Relaxed structures from a DFT study of self-trapped holes (a peroxide at charge +2) in amorphous In-Ga-Zn oxide (In:Ga:Zn = 2:1:1)

They can include metastable forms and reference structures, such as a clean host or a free molecule. Learned potentials proposed many of the starting structures, and made any amorphous part.

A periodic cell (Ga18In36O99Zn18, charge +2), relaxed in r2SCAN:
171
Lattice="13.0015 0 0 0 13.0015 0 0 0 13.0015" pbc="T T T"
O 0.498 0.499 0.019
O 12.1 6.337 0.038
O 3.163 1.644 0.073
Zn 7.267 2.851 0.163
In 2.751 3.646 0.248
O 0.73 4.142 0.317
O 7.789 6.295 0.428
Ga 2.188 12.698 0.408
In 9.526 12.706 0.434
O 11.234 11.463 0.492
O 6.577 0.994 0.643
In 1.132 6.398 0.564
O 9.569 8.725 0.629
Ga 7.788 8.144 0.676
In 3.832 8.628 0.703
O 4.321 10.67 0.682
O 5.662 3.944 0.851
Ga 9.193 5.231 0.95
O 3.145 5.568 0.973
O 5.425 7.378 1.002
Zn 4.714 1.384 1.164
O 1.866 8.297 1.164
O 11.347 3.602 1.372
O 1.107 11.32 1.36
Ga 9.96 2.462 1.529
O 8.442 3.637 1.713
O 12.115 8.71 1.692
In 12.476 12.717 1.77
Ga 0.781 9.562 1.879
O 3.235 0.034 1.977
O 8.888 11.5 2.037
O 10.542 0.776 2.089
In 10.419 9.978 2.069
O 2.425 3.25 2.401
In 0.178 3.578 2.393
O 9.999 5.998 2.401
O 7.307 8.818 2.373
Zn 6.847 0.731 2.651
O 0.98 5.682 2.677
Zn 7.29 10.68 2.729
In 4.221 11.287 2.659
O 0.355 1.378 2.833
Ga 2.883 5.058 2.809
In 6.198 4.042 2.891
Zn 11.294 7.335 2.873
Zn 2.36 1.408 3.03
O 5.327 2.044 2.953
In 5.706 7.554 3.105
O 4.184 9.085 3.053
O 6.071 12.021 3.258
O 4.644 5.602 3.419
O 11.522 11.388 3.359
O 7.332 5.654 3.681
O 0.936 9.563 3.742
O 10.075 8.714 3.82
In 9.68 12.506 3.836
O 8.279 1.131 3.864
Ga 9.149 5.33 3.876
O 9.923 3.72 4.344
Ga 12.735 10.667 4.638
O 3.488 11.344 4.6
O 12.889 3.468 4.728
O 2.455 4.784 4.697
In 0.924 6.405 4.663
O 11.885 6.567 4.674
Zn 8.33 9.141 4.66
O 8.263 11.124 4.706
In 12.678 1.282 4.836
In 2.867 9.365 4.789
Zn 5.051 1.801 4.856
O 2.691 1.053 5.009
O 6.582 8.045 5.046
O 0.506 12.334 4.984
O 10.697 0.886 5.134
Ga 9.304 2.132 5.05
O 5.968 3.568 5.075
O 2.575 7.414 5.222
Zn 11.407 4.609 5.349
Zn 6.655 11.921 5.437
In 4.417 4.959 5.476
O 9.37 6.194 5.555
Zn 7.373 6.36 5.611
Ga 2.256 12.185 5.65
In 10.681 8.004 5.829
O 1.618 1.587 5.903
O 5.642 0.424 5.973
O 11.945 9.729 6.018
In 1.494 3.748 6.321
O 1.637 10.451 6.424
O 3.641 3.352 6.646
O 8.842 8.802 6.568
O 8.644 2.377 6.716
Zn 6.995 3.396 6.725
O 1.004 5.868 6.802
O 3.926 9.079 6.755
In 5.959 8.783 6.914
O 4.771 6.242 7.054
O 7.371 5.288 7.234
O 6.695 10.724 7.184
O 11.281 4.622 7.292
In 2.868 7.113 7.287
O 2.965 12.575 7.433
In 9.378 5.566 7.839
In 8.964 10.417 7.79
In 12.937 10.43 7.778
In 4.964 0.669 7.881
O 10.76 7.205 7.92
O 0.459 2.743 7.951
O 9.495 12.364 8.03
O 12.706 12.577 7.976
In 3.049 10.481 8.077
In 1.391 0.844 8.234
O 6.389 2.318 8.232
In 8.3 1.078 8.361
Ga 3.824 3.573 8.439
In 12.633 6.045 8.357
O 11.017 10.2 8.728
O 2.455 4.778 8.767
O 3.447 1.768 8.885
In 11.466 3.195 8.865
In 6.113 6.03 8.875
O 6.138 8.083 8.854
Ga 11.113 12.694 8.933
O 6.515 12.802 9.005
O 10.442 1.442 9.111
O 12.95 7.953 9.133
Ga 6.329 10.981 9.157
O 2.971 7.654 9.261
Ga 11.164 8.458 9.336
O 1.396 10.336 9.303
O 9.595 4.127 9.429
O 5.192 4.26 9.436
O 4.595 10.431 9.409
O 7.912 10.073 9.617
O 8.085 6.297 9.748
Zn 1.238 3.563 9.89
O 12.604 4.665 9.983
Ga 6.39 2.917 10.097
Zn 4.658 8.446 10.15
O 1.211 1.467 10.305
O 7.968 1.757 10.367
Zn 8.111 8.157 10.355
In 3.114 5.786 10.528
In 1.433 8.651 10.601
O 10.118 8.057 10.744
O 11.756 12.603 10.733
Ga 8.704 4.927 10.833
In 3.292 1.438 11.012
Zn 9.785 1.952 11.045
O 5.036 6.505 10.982
O 5.349 1.731 11.07
O 2.818 3.717 11.16
O 11.673 2.479 11.332
O 5.94 11.406 11.342
Ga 12.794 1.011 11.412
In 6.797 0.297 11.516
O 7.141 4.093 11.467
O 1.681 6.798 11.579
O 3.508 9.209 11.606
O 12.728 9.336 11.714
Zn 7.729 10.469 11.672
Ga 4.218 10.948 11.799
Zn 12.103 11.069 11.783
O 8.542 12.145 11.767
O 3.004 12.352 11.752
O 7.204 8.719 12.03
In 11.931 4.376 12.277
O 9.846 4.84 12.262
In 11.237 8.103 12.54
In 5.832 5.717 12.755
O 9.222 1.767 12.929

A periodic cell (Ga18In36O99Zn18, charge +2), relaxed in HSE06:
171
Lattice="13.0015 0 0 0 13.0015 0 0 0 13.0015" pbc="T T T"
O 0.494 0.512 0.024
O 12.13 6.345 0.015
O 3.173 1.665 0.072
Zn 7.251 2.881 0.16
In 2.721 3.644 0.252
O 0.72 4.148 0.319
Ga 2.177 12.707 0.418
In 9.54 12.683 0.408
O 7.777 6.307 0.456
O 11.243 11.461 0.483
O 6.571 1.024 0.615
In 1.14 6.398 0.58
O 9.611 8.698 0.649
Ga 7.832 8.154 0.693
In 3.805 8.637 0.679
O 4.268 10.668 0.706
O 5.687 4.001 0.86
Ga 9.181 5.231 0.952
O 3.126 5.542 0.992
O 5.36 7.381 1.026
Zn 4.709 1.391 1.176
O 1.866 8.296 1.188
O 1.09 11.332 1.348
O 11.365 3.584 1.365
Ga 9.976 2.447 1.48
O 8.47 3.617 1.675
O 12.125 8.716 1.698
In 12.466 12.721 1.759
Ga 0.783 9.574 1.881
O 3.23 0.046 1.979
O 8.905 11.49 2.011
O 10.537 0.766 2.069
In 10.436 9.978 2.069
O 2.409 3.242 2.408
In 0.179 3.575 2.391
O 10.008 5.973 2.403
O 7.291 8.821 2.361
Zn 6.872 0.723 2.596
O 0.973 5.669 2.687
Zn 7.3 10.69 2.72
In 4.207 11.294 2.674
O 0.334 1.373 2.833
Ga 2.877 5.047 2.817
O 5.379 2.075 2.934
In 6.18 4.08 2.893
Zn 11.282 7.335 2.877
Zn 2.338 1.4 3.048
In 5.681 7.592 3.107
O 4.178 9.104 3.095
O 6.06 12.03 3.209
O 11.514 11.396 3.347
O 4.641 5.612 3.44
O 7.353 5.626 3.684
O 0.939 9.612 3.734
O 10.089 8.72 3.817
In 9.675 12.507 3.804
O 8.271 1.114 3.856
Ga 9.163 5.319 3.882
O 9.91 3.711 4.378
Ga 12.722 10.682 4.631
O 3.452 11.354 4.594
O 12.885 3.462 4.726
O 2.456 4.789 4.699
In 0.917 6.368 4.675
O 11.892 6.566 4.682
Zn 8.353 9.15 4.685
O 8.252 11.126 4.652
In 12.658 1.28 4.822
Zn 5.227 1.772 4.822
In 2.84 9.377 4.797
O 2.618 1.05 5.034
Ga 9.294 2.111 5.044
O 6.593 8.04 5.047
O 0.471 12.341 5.014
O 10.688 0.873 5.11
O 5.975 3.581 5.094
O 2.484 7.454 5.27
Zn 11.405 4.598 5.363
Zn 6.663 11.894 5.447
In 4.406 4.933 5.485
O 9.382 6.2 5.551
Zn 7.389 6.351 5.598
Ga 2.234 12.193 5.656
In 10.709 8.004 5.826
O 1.578 1.584 5.899
O 5.63 0.388 5.98
O 11.963 9.73 6.012
In 1.485 3.73 6.316
O 1.634 10.478 6.432
O 8.91 8.828 6.566
O 8.608 2.309 6.7
O 3.602 3.379 6.674
O 3.9 9.083 6.748
Zn 7.012 3.409 6.753
O 1.007 5.82 6.809
In 5.911 8.757 6.891
O 4.764 6.242 7.027
O 6.713 10.67 7.142
O 7.396 5.3 7.244
O 11.277 4.609 7.304
In 2.867 7.102 7.293
O 2.947 12.592 7.447
In 9.394 5.577 7.845
In 9.013 10.387 7.836
In 12.932 10.466 7.759
In 4.947 0.688 7.875
O 10.784 7.188 7.916
O 0.465 2.753 7.974
O 12.711 12.591 8.003
In 3.039 10.492 8.071
O 9.503 12.341 8.079
In 1.391 0.865 8.243
O 6.376 2.309 8.229
In 8.28 1.045 8.354
In 12.645 6.011 8.353
Ga 3.815 3.592 8.46
O 11.046 10.154 8.724
O 2.468 4.804 8.809
O 6.109 8.065 8.815
O 3.449 1.782 8.894
In 11.47 3.205 8.882
In 6.127 6.033 8.873
Ga 11.12 12.732 8.945
O 6.503 12.78 8.941
O 10.44 1.462 9.095
Ga 6.332 10.962 9.063
O 12.961 7.874 9.181
O 2.968 7.644 9.257
Ga 11.2 8.423 9.338
O 1.385 10.291 9.272
O 9.605 4.147 9.428
O 5.216 4.267 9.415
O 4.613 10.423 9.353
O 7.888 10.057 9.604
O 8.084 6.304 9.761
Zn 1.245 3.572 9.899
O 12.605 4.662 9.988
Ga 6.392 2.908 10.087
Zn 4.645 8.461 10.123
O 1.222 1.465 10.313
O 7.959 1.728 10.343
Zn 8.156 8.15 10.401
In 3.126 5.796 10.551
In 1.431 8.635 10.591
O 11.76 12.622 10.738
Ga 8.708 4.926 10.832
O 10.15 8.061 10.751
In 3.295 1.451 11.02
O 5.348 1.719 11.045
Zn 9.783 1.937 11.024
O 5.042 6.499 10.996
O 2.824 3.725 11.175
O 11.678 2.492 11.328
Ga 12.799 1.029 11.417
O 7.159 4.072 11.45
O 5.898 11.44 11.359
In 6.791 0.304 11.524
O 1.743 6.832 11.623
O 3.517 9.236 11.595
Zn 7.652 10.481 11.642
O 12.739 9.338 11.704
Ga 4.199 10.971 11.833
Zn 12.12 11.076 11.777
O 8.509 12.137 11.78
O 2.992 12.372 11.767
O 7.234 8.714 12.055
In 11.924 4.381 12.288
O 9.847 4.871 12.265
In 11.267 8.106 12.539
In 5.829 5.761 12.775
O 9.254 1.728 12.9

A periodic cell (Ga18In36O99Zn18, charge +1, net moment 1 μB), relaxed in r2SCAN:
171
Lattice="13.0015 0 0 0 13.0015 0 0 0 13.0015" pbc="T T T"
O 0.486 0.455 0.025
O 3.168 1.646 0.056
O 12.077 6.327 0.076
Zn 7.26 2.83 0.176
In 2.746 3.638 0.232
O 0.725 4.14 0.31
O 7.802 6.278 0.444
Ga 2.173 12.655 0.403
In 9.536 12.674 0.438
O 11.242 11.431 0.511
O 6.593 0.965 0.622
In 1.116 6.39 0.577
O 9.568 8.712 0.64
Ga 7.787 8.127 0.696
In 3.836 8.599 0.723
O 4.379 10.624 0.723
O 5.666 3.939 0.863
Ga 9.202 5.202 0.962
O 3.144 5.564 0.957
O 5.438 7.362 1.026
Zn 4.721 1.343 1.139
O 1.868 8.28 1.163
O 11.344 3.588 1.367
O 1.11 11.282 1.37
Ga 9.97 2.431 1.532
O 8.451 3.604 1.707
O 12.118 8.682 1.698
In 12.49 12.687 1.803
Ga 0.784 9.53 1.9
O 3.251 12.994 1.924
O 8.892 11.475 2.043
O 10.561 0.747 2.091
In 10.427 9.953 2.088
O 2.433 3.245 2.367
In 0.179 3.559 2.39
O 9.991 5.974 2.42
O 7.305 8.797 2.396
Zn 6.864 0.703 2.648
O 0.983 5.672 2.678
Zn 7.289 10.663 2.739
In 4.209 11.262 2.699
O 0.37 1.382 2.814
Ga 2.882 5.042 2.8
O 5.371 2.009 2.906
In 6.177 4.008 2.913
Zn 11.3 7.303 2.879
Zn 2.379 1.389 2.992
In 5.685 7.546 3.132
O 4.152 9.05 3.094
O 6.073 12.004 3.265
O 4.633 5.591 3.431
O 11.532 11.353 3.376
O 7.325 5.599 3.713
O 8.314 1.112 3.835
O 10.07 8.68 3.823
O 0.937 9.499 3.755
In 9.697 12.476 3.842
Ga 9.146 5.305 3.896
O 9.928 3.698 4.353
O 3.513 11.314 4.648
O 12.882 3.463 4.694
O 2.444 4.735 4.686
In 0.924 6.342 4.688
O 11.883 6.544 4.684
Zn 8.328 9.118 4.672
Ga 12.799 10.661 4.656
O 8.271 11.102 4.71
O 3.073 1.009 4.756
In 12.703 1.243 4.84
Zn 4.94 1.709 4.803
O 0.612 12.324 4.79
In 2.828 9.364 4.86
Ga 9.318 2.101 5.049
O 10.714 0.858 5.134
O 5.884 3.496 5.074
O 6.579 8.025 5.063
O 2.519 7.403 5.306
Zn 11.41 4.582 5.366
In 4.381 4.922 5.494
Zn 6.675 11.917 5.455
O 9.361 6.179 5.567
Zn 7.36 6.336 5.627
Ga 2.326 12.384 5.592
In 10.697 7.994 5.831
O 5.779 0.479 6
O 11.95 9.734 6.015
O 1.34 1.477 6.155
In 1.458 3.617 6.295
O 1.605 10.539 6.419
O 8.865 8.785 6.568
O 8.631 2.354 6.701
Zn 6.959 3.34 6.686
O 3.576 3.368 6.706
O 0.974 5.757 6.8
O 3.884 9.059 6.788
In 5.905 8.759 6.919
O 4.781 6.245 7.04
O 7.361 5.239 7.231
O 6.696 10.687 7.179
O 11.258 4.579 7.306
In 2.834 7.017 7.357
O 3.026 12.608 7.424
In 9.369 5.529 7.831
In 8.96 10.393 7.796
In 12.934 10.436 7.782
In 4.956 0.691 7.865
O 10.757 7.175 7.923
In 3.036 10.525 8.049
O 9.472 12.345 8.041
O 12.672 12.571 7.995
In 1.354 0.871 8.234
O 6.397 2.318 8.25
O 0.479 2.873 8.17
In 8.281 1.069 8.357
In 12.62 6.014 8.351
Ga 3.778 3.608 8.494
O 11.009 10.173 8.729
O 2.508 4.929 8.796
O 3.443 1.795 8.904
In 11.46 3.196 8.94
In 6.113 6.007 8.867
O 6.142 8.059 8.854
Ga 11.086 12.687 8.944
O 6.5 12.793 9.004
O 10.417 1.433 9.114
O 12.96 7.939 9.107
Ga 6.322 10.971 9.138
O 2.976 7.685 9.291
Ga 11.171 8.433 9.333
O 1.397 10.351 9.307
O 9.576 4.107 9.441
O 4.595 10.411 9.38
O 5.192 4.255 9.46
O 7.9 10.056 9.62
O 8.079 6.278 9.75
Zn 1.23 3.642 9.905
Ga 6.383 2.902 10.108
O 12.564 4.73 10.053
Zn 4.662 8.466 10.139
O 1.228 1.365 10.328
O 7.961 1.738 10.378
Zn 8.104 8.138 10.356
In 3.129 5.833 10.595
In 1.431 8.662 10.589
O 10.118 8.035 10.741
Ga 8.695 4.911 10.842
O 11.707 12.594 10.756
In 3.283 1.399 11.004
O 5.057 6.513 11.012
O 5.342 1.714 11.079
Zn 9.786 1.905 11.051
O 2.785 3.726 11.136
O 11.687 2.467 11.311
O 5.941 11.383 11.344
Ga 12.794 0.98 11.414
In 6.798 0.276 11.506
O 7.139 4.074 11.482
O 1.65 6.819 11.597
O 3.524 9.197 11.629
O 12.707 9.322 11.692
Zn 7.727 10.449 11.671
Zn 12.083 11.055 11.789
O 8.548 12.121 11.769
O 3.021 12.314 11.773
Ga 4.24 10.923 11.851
O 7.214 8.698 12.043
In 11.926 4.376 12.272
O 9.842 4.826 12.266
In 11.229 8.089 12.542
In 5.848 5.705 12.773
O 9.247 1.732 12.93

A periodic cell (Ga18In36O99Zn18, charge +1, net moment 1 μB), relaxed in HSE06:
171
Lattice="13.0015 0 0 0 13.0015 0 0 0 13.0015" pbc="T T T"
O 0.487 0.463 0.024
O 12.107 6.336 0.047
O 3.183 1.674 0.051
Zn 7.245 2.862 0.186
In 2.715 3.64 0.23
O 0.716 4.152 0.311
Ga 2.161 12.647 0.408
In 9.549 12.651 0.421
O 7.789 6.29 0.474
O 11.251 11.429 0.501
O 6.589 1 0.618
In 1.124 6.389 0.586
Ga 7.831 8.136 0.711
In 3.809 8.606 0.688
O 9.61 8.683 0.659
O 4.311 10.623 0.74
O 5.692 3.991 0.886
Ga 9.19 5.202 0.964
O 3.128 5.541 0.971
O 5.375 7.367 1.047
Zn 4.715 1.357 1.152
O 1.869 8.277 1.183
O 11.368 3.568 1.356
O 1.089 11.288 1.357
Ga 9.993 2.416 1.482
O 8.489 3.583 1.669
O 12.128 8.684 1.706
In 12.479 12.693 1.79
O 3.24 0 1.919
Ga 0.786 9.536 1.901
O 8.913 11.46 2.023
O 10.56 0.736 2.072
In 10.445 9.95 2.087
O 2.41 3.246 2.372
In 0.18 3.561 2.39
O 10 5.948 2.422
O 7.289 8.804 2.382
Zn 6.855 0.718 2.649
O 0.978 5.668 2.69
Zn 7.301 10.679 2.732
In 4.193 11.269 2.709
O 0.347 1.377 2.816
Ga 2.874 5.039 2.805
O 5.37 2.033 2.917
In 6.14 4.032 2.934
Zn 11.287 7.301 2.885
Zn 2.349 1.387 2.98
In 5.659 7.589 3.131
O 4.147 9.072 3.137
O 6.056 12.008 3.227
O 4.626 5.611 3.449
O 11.525 11.358 3.362
O 7.347 5.553 3.721
O 0.944 9.541 3.747
O 8.318 1.097 3.83
O 10.082 8.686 3.822
In 9.696 12.479 3.813
Ga 9.161 5.284 3.902
O 9.927 3.686 4.389
Ga 12.783 10.67 4.64
O 3.474 11.331 4.636
O 12.89 3.457 4.696
O 2.448 4.748 4.689
In 0.919 6.314 4.701
O 11.89 6.543 4.694
Zn 8.348 9.132 4.694
O 8.257 11.111 4.664
O 3.041 1.003 4.764
In 12.7 1.245 4.839
Zn 4.952 1.719 4.817
O 0.58 12.329 4.817
In 2.811 9.378 4.868
Ga 9.318 2.079 5.048
O 10.717 0.846 5.112
O 5.869 3.514 5.094
O 6.589 8.017 5.062
Zn 11.416 4.57 5.378
O 2.424 7.45 5.366
In 4.37 4.921 5.502
Zn 6.67 11.911 5.451
O 9.373 6.181 5.563
Zn 7.375 6.322 5.609
Ga 2.293 12.368 5.616
In 10.718 7.993 5.827
O 5.742 0.454 6.003
O 11.974 9.729 6.007
O 1.348 1.473 6.138
In 1.456 3.603 6.296
O 1.612 10.571 6.431
O 8.925 8.814 6.565
O 8.602 2.295 6.689
Zn 6.966 3.34 6.7
O 3.559 3.382 6.713
O 0.973 5.714 6.808
O 3.872 9.074 6.779
In 5.873 8.739 6.896
O 4.766 6.247 7.024
O 6.714 10.643 7.141
O 7.38 5.245 7.237
O 11.253 4.565 7.317
In 2.827 7.007 7.366
O 3.015 12.617 7.444
In 9.381 5.532 7.831
In 9.004 10.372 7.834
In 12.933 10.467 7.763
In 4.95 0.694 7.87
O 10.772 7.157 7.916
O 12.682 12.583 8.011
In 3.035 10.531 8.051
O 9.484 12.327 8.085
In 1.361 0.892 8.228
O 6.39 2.305 8.25
O 0.481 2.871 8.173
In 12.622 5.984 8.344
In 8.267 1.042 8.354
Ga 3.787 3.616 8.497
O 11.038 10.132 8.717
O 2.53 4.938 8.813
O 6.114 8.041 8.817
O 3.453 1.806 8.909
In 6.129 6.008 8.863
Ga 11.1 12.721 8.949
In 11.469 3.204 8.954
O 6.5 12.77 8.952
O 10.421 1.451 9.098
O 12.967 7.869 9.141
Ga 6.331 10.954 9.052
O 2.972 7.676 9.288
Ga 11.2 8.402 9.328
O 1.39 10.302 9.275
O 4.615 10.412 9.342
O 9.59 4.127 9.44
O 5.219 4.258 9.436
O 7.882 10.039 9.606
O 8.076 6.281 9.763
Zn 1.24 3.65 9.899
Ga 6.387 2.891 10.101
O 12.57 4.727 10.052
Zn 4.653 8.475 10.115
O 1.243 1.358 10.326
O 7.956 1.71 10.36
Zn 8.149 8.128 10.399
In 3.14 5.835 10.603
In 1.424 8.64 10.576
O 10.149 8.041 10.744
Ga 8.698 4.906 10.841
O 11.719 12.609 10.753
In 3.286 1.412 11.009
Zn 9.79 1.885 11.031
O 5.058 6.499 11.03
O 5.343 1.698 11.055
O 2.787 3.738 11.143
O 11.7 2.478 11.302
Ga 12.807 0.994 11.411
O 5.907 11.421 11.374
In 6.797 0.287 11.532
O 7.155 4.052 11.472
O 1.71 6.845 11.631
O 3.534 9.22 11.614
Zn 7.657 10.461 11.643
O 12.718 9.324 11.684
Zn 12.099 11.061 11.784
O 8.519 12.113 11.787
O 3.009 12.332 11.783
Ga 4.223 10.944 11.873
O 7.245 8.694 12.065
In 11.923 4.382 12.276
O 9.845 4.857 12.268
In 11.257 8.091 12.537
In 5.842 5.743 12.799
O 9.288 1.689 12.902
